Relaxed surfaces of LiAlNi3O5 (Cm)

Miller indices refer to the conventional cell with roughly a = 9.3 Å, b = 4.1 Å, c = 6.6 Å, beta = 135.0°. A slab's termination, or an adsorbate's site, needn't be the most stable one. Unless it was free, the lattice is the bulk crystal's, which may come from another functional.

A (010) slab with H added as an adsorbate (8 Al, 1 H, 8 Li, 24 Ni and 40 O atoms, net moment 0.5 μB), relaxed in r2SCAN with the first 40 atoms held:
81
Lattice="6.4394 0 0 0.0192 13.0755 0 0 0 20.1963" pbc="T T F"
O 3.359 3.212 5.735
O 3.369 9.75 5.735
Li 0.007 0.03 5.773
O 4.523 0.828 5.771
Ni 2.559 1.33 5.79
O 0.545 2.071 5.772
Ni 1.307 3.931 5.783
O 5.721 4.373 5.763
Ni 3.901 5.204 5.799
Li 0.017 6.568 5.773
O 4.532 7.366 5.771
Ni 2.569 7.867 5.79
O 0.555 8.609 5.772
Ni 1.317 10.469 5.783
O 5.731 10.91 5.763
Ni 3.91 11.742 5.799
O 2.002 5.861 5.889
O 2.012 12.399 5.889
Al 5.14 2.594 5.954
Al 5.15 9.132 5.954
Ni 4.543 0.638 7.816
O 2.519 1.153 7.824
Ni 0.665 1.939 7.824
Li 3.188 3.277 7.844
O 1.314 4.057 7.82
Ni 5.782 4.606 7.818
O 3.776 5.305 7.838
Al 1.908 5.879 7.785
O 0.119 6.49 7.825
Ni 4.552 7.176 7.816
O 2.528 7.691 7.824
Ni 0.674 8.476 7.824
Li 3.198 9.815 7.844
O 1.324 10.595 7.82
Ni 5.792 11.144 7.818
O 3.786 11.843 7.838
Al 1.917 12.416 7.785
O 0.129 13.028 7.825
O 5.175 2.606 7.867
O 5.184 9.144 7.867
Li 6.376 0.005 9.747
O 1.958 5.875 9.827
Li 6.408 6.549 9.842
O 5.761 10.972 9.849
O 4.533 0.777 9.861
Ni 2.553 1.335 9.896
O 0.545 2.013 9.868
Al 5.126 2.59 9.923
O 3.333 3.215 9.881
Ni 1.322 3.898 9.869
O 5.744 4.411 9.871
Ni 3.888 5.204 9.876
O 4.539 7.332 9.863
Ni 2.567 7.882 9.87
O 0.564 8.58 9.869
Al 5.134 9.165 9.903
O 3.342 9.772 9.877
Ni 1.321 10.452 9.889
Ni 3.919 11.76 9.89
O 1.936 12.424 9.883
Al 1.916 5.873 11.732
O 5.207 2.61 11.825
O 5.211 9.106 11.802
Al 2.047 12.349 11.76
Li 3.255 3.351 11.919
O 1.303 4.107 11.922
Ni 5.768 4.614 11.908
O 3.755 5.345 11.929
Ni 4.519 7.197 11.897
O 2.497 7.653 11.926
Ni 0.663 8.463 11.909
Li 3.222 9.761 11.92
Ni 4.447 0.719 12.005
O 2.45 1.079 11.963
Ni 0.703 2.061 11.966
O 0.14 6.48 11.961
O 1.319 10.663 11.951
Ni 5.742 11.065 12.024
O 3.814 11.872 11.957
O 0.148 13.025 12.305
H 0.135 13.042 13.272

A (010) slab with H added as an adsorbate (8 Al, 1 H, 8 Li, 24 Ni and 40 O atoms, net moment 1 μB), relaxed in r2SCAN with the first 40 atoms held:
81
Lattice="6.4394 0 0 0.0192 13.0755 0 0 0 20.1963" pbc="T T F"
O 3.359 3.212 5.735
O 3.369 9.75 5.735
Li 0.007 0.03 5.773
O 4.523 0.828 5.771
Ni 2.559 1.33 5.79
O 0.545 2.071 5.772
Ni 1.307 3.931 5.783
O 5.721 4.373 5.763
Ni 3.901 5.204 5.799
Li 0.017 6.568 5.773
O 4.532 7.366 5.771
Ni 2.569 7.867 5.79
O 0.555 8.609 5.772
Ni 1.317 10.469 5.783
O 5.731 10.91 5.763
Ni 3.91 11.742 5.799
O 2.002 5.861 5.889
O 2.012 12.399 5.889
Al 5.14 2.594 5.954
Al 5.15 9.132 5.954
Ni 4.543 0.638 7.816
O 2.519 1.153 7.824
Ni 0.665 1.939 7.824
Li 3.188 3.277 7.844
O 1.314 4.057 7.82
Ni 5.782 4.606 7.818
O 3.776 5.305 7.838
Al 1.908 5.879 7.785
O 0.119 6.49 7.825
Ni 4.552 7.176 7.816
O 2.528 7.691 7.824
Ni 0.674 8.476 7.824
Li 3.198 9.815 7.844
O 1.324 10.595 7.82
Ni 5.792 11.144 7.818
O 3.786 11.843 7.838
Al 1.917 12.416 7.785
O 0.129 13.028 7.825
O 5.175 2.606 7.867
O 5.184 9.144 7.867
O 1.956 5.874 9.827
Li 6.407 6.545 9.847
O 1.966 12.411 9.82
Li 6.408 13.065 9.849
O 4.525 0.791 9.863
Ni 2.553 1.336 9.873
O 0.55 2.036 9.867
Al 5.118 2.608 9.907
O 3.329 3.221 9.869
Ni 1.323 3.905 9.871
O 5.741 4.419 9.869
Ni 3.885 5.207 9.88
O 4.54 7.329 9.869
Ni 2.566 7.874 9.875
O 0.562 8.572 9.867
Al 5.13 9.155 9.906
O 3.337 9.756 9.869
Ni 1.331 10.442 9.87
O 5.751 10.957 9.893
Ni 3.894 11.742 9.875
Al 1.911 5.859 11.739
Al 1.912 12.4 11.727
O 5.204 2.586 11.804
O 5.217 9.123 11.799
Ni 4.509 0.649 11.897
O 2.48 1.093 11.928
Ni 0.656 1.931 11.9
Li 3.219 3.291 11.92
O 1.294 4.095 11.919
Ni 5.766 4.596 11.905
O 3.758 5.336 11.928
Ni 4.514 7.195 11.905
O 2.495 7.638 11.929
Ni 0.668 8.465 11.901
Li 3.247 9.828 11.929
O 1.286 10.636 11.905
O 3.77 11.864 11.906
O 0.133 13.013 11.921
O 0.132 6.477 11.959
Ni 5.777 11.115 11.976
H 5.784 11.107 13.399

A (010) slab (8 Al, 8 Li, 24 Ni and 40 O atoms), relaxed in r2SCAN with the first 40 atoms held:
80
Lattice="6.4394 0 0 0.0192 13.0755 0 0 0 20.1963" pbc="T T F"
O 3.359 3.212 5.735
O 3.369 9.75 5.735
Li 0.007 0.03 5.773
O 4.523 0.828 5.771
Ni 2.559 1.33 5.79
O 0.545 2.071 5.772
Ni 1.307 3.931 5.783
O 5.721 4.373 5.763
Ni 3.901 5.204 5.799
Li 0.017 6.568 5.773
O 4.532 7.366 5.771
Ni 2.569 7.867 5.79
O 0.555 8.609 5.772
Ni 1.317 10.469 5.783
O 5.731 10.91 5.763
Ni 3.91 11.742 5.799
O 2.002 5.861 5.889
O 2.012 12.399 5.889
Al 5.14 2.594 5.954
Al 5.15 9.132 5.954
Ni 4.543 0.638 7.816
O 2.519 1.153 7.824
Ni 0.665 1.939 7.824
Li 3.188 3.277 7.844
O 1.314 4.057 7.82
Ni 5.782 4.606 7.818
O 3.776 5.305 7.838
Al 1.908 5.879 7.785
O 0.119 6.49 7.825
Ni 4.552 7.176 7.816
O 2.528 7.691 7.824
Ni 0.674 8.476 7.824
Li 3.198 9.815 7.844
O 1.324 10.595 7.82
Ni 5.792 11.144 7.818
O 3.786 11.843 7.838
Al 1.917 12.416 7.785
O 0.129 13.028 7.825
O 5.175 2.606 7.867
O 5.184 9.144 7.867
Li 6.397 0.004 9.847
O 1.956 5.875 9.826
Li 6.408 6.543 9.849
O 1.965 12.412 9.826
O 4.528 0.789 9.867
Ni 2.554 1.336 9.876
O 0.55 2.036 9.868
Al 5.118 2.61 9.909
O 3.33 3.221 9.868
Ni 1.323 3.906 9.872
O 5.741 4.42 9.869
Ni 3.884 5.207 9.88
O 4.538 7.327 9.867
Ni 2.564 7.874 9.876
O 0.56 8.574 9.868
Al 5.128 9.147 9.909
O 3.339 9.759 9.868
Ni 1.333 10.444 9.871
O 5.751 10.959 9.869
Ni 3.894 11.745 9.88
Al 1.911 5.861 11.74
Al 1.92 12.4 11.739
O 5.203 2.591 11.805
O 5.213 9.129 11.805
Ni 4.504 0.662 11.904
O 2.483 1.103 11.928
Ni 0.657 1.932 11.903
Li 3.217 3.294 11.92
O 1.294 4.097 11.919
Ni 5.766 4.6 11.905
O 3.758 5.338 11.928
Ni 4.514 7.2 11.904
O 2.494 7.64 11.928
Ni 0.668 8.469 11.903
Li 3.226 9.834 11.92
O 1.304 10.636 11.919
Ni 5.775 11.137 11.906
O 3.766 11.876 11.929
O 0.132 6.479 11.96
O 0.141 13.017 11.961

A (010) slab (8 Al, 8 Li, 24 Ni and 40 O atoms), relaxed in HSE06+D4 with the first 40 atoms held:
80
Lattice="6.4394 0 0 0.0192 13.0755 0 0 0 20.1963" pbc="T T F"
O 3.359 3.212 5.735
O 3.369 9.75 5.735
Li 0.007 0.03 5.773
O 4.523 0.828 5.771
Ni 2.559 1.33 5.79
O 0.545 2.071 5.772
Ni 1.307 3.931 5.783
O 5.721 4.373 5.763
Ni 3.901 5.204 5.799
Li 0.017 6.568 5.773
O 4.532 7.366 5.771
Ni 2.569 7.867 5.79
O 0.555 8.609 5.772
Ni 1.317 10.469 5.783
O 5.731 10.91 5.763
Ni 3.91 11.742 5.799
O 2.002 5.861 5.889
O 2.012 12.399 5.889
Al 5.14 2.594 5.954
Al 5.15 9.132 5.954
Ni 4.543 0.638 7.816
O 2.519 1.153 7.824
Ni 0.665 1.939 7.824
Li 3.188 3.277 7.844
O 1.314 4.057 7.82
Ni 5.782 4.606 7.818
O 3.776 5.305 7.838
Al 1.908 5.879 7.785
O 0.119 6.49 7.825
Ni 4.552 7.176 7.816
O 2.528 7.691 7.824
Ni 0.674 8.476 7.824
Li 3.198 9.815 7.844
O 1.324 10.595 7.82
Ni 5.792 11.144 7.818
O 3.786 11.843 7.838
Al 1.917 12.416 7.785
O 0.129 13.028 7.825
O 5.175 2.606 7.867
O 5.184 9.144 7.867
Li 6.403 0.011 9.844
O 1.954 5.876 9.824
Li 6.413 6.549 9.844
O 1.963 12.414 9.824
O 4.536 0.789 9.866
Ni 2.558 1.336 9.871
O 0.55 2.037 9.866
Al 5.119 2.609 9.906
O 3.332 3.218 9.863
Ni 1.324 3.908 9.868
O 5.738 4.417 9.866
Ni 3.883 5.207 9.875
O 4.545 7.326 9.866
Ni 2.568 7.874 9.871
O 0.559 8.575 9.866
Al 5.128 9.146 9.906
O 3.342 9.756 9.863
Ni 1.334 10.445 9.868
O 5.748 10.954 9.866
Ni 3.892 11.745 9.875
Al 1.91 5.86 11.73
Al 1.92 12.398 11.73
O 5.204 2.592 11.805
O 5.213 9.13 11.805
Ni 4.503 0.664 11.895
O 2.482 1.097 11.928
Ni 0.66 1.932 11.893
Li 3.222 3.304 11.904
O 1.301 4.096 11.919
Ni 5.77 4.599 11.896
O 3.758 5.341 11.926
Ni 4.513 7.201 11.895
O 2.492 7.635 11.928
Ni 0.67 8.469 11.893
Li 3.232 9.842 11.904
O 1.31 10.634 11.919
Ni 5.78 11.136 11.896
O 3.768 11.879 11.926
O 0.131 6.478 11.96
O 0.14 13.016 11.96
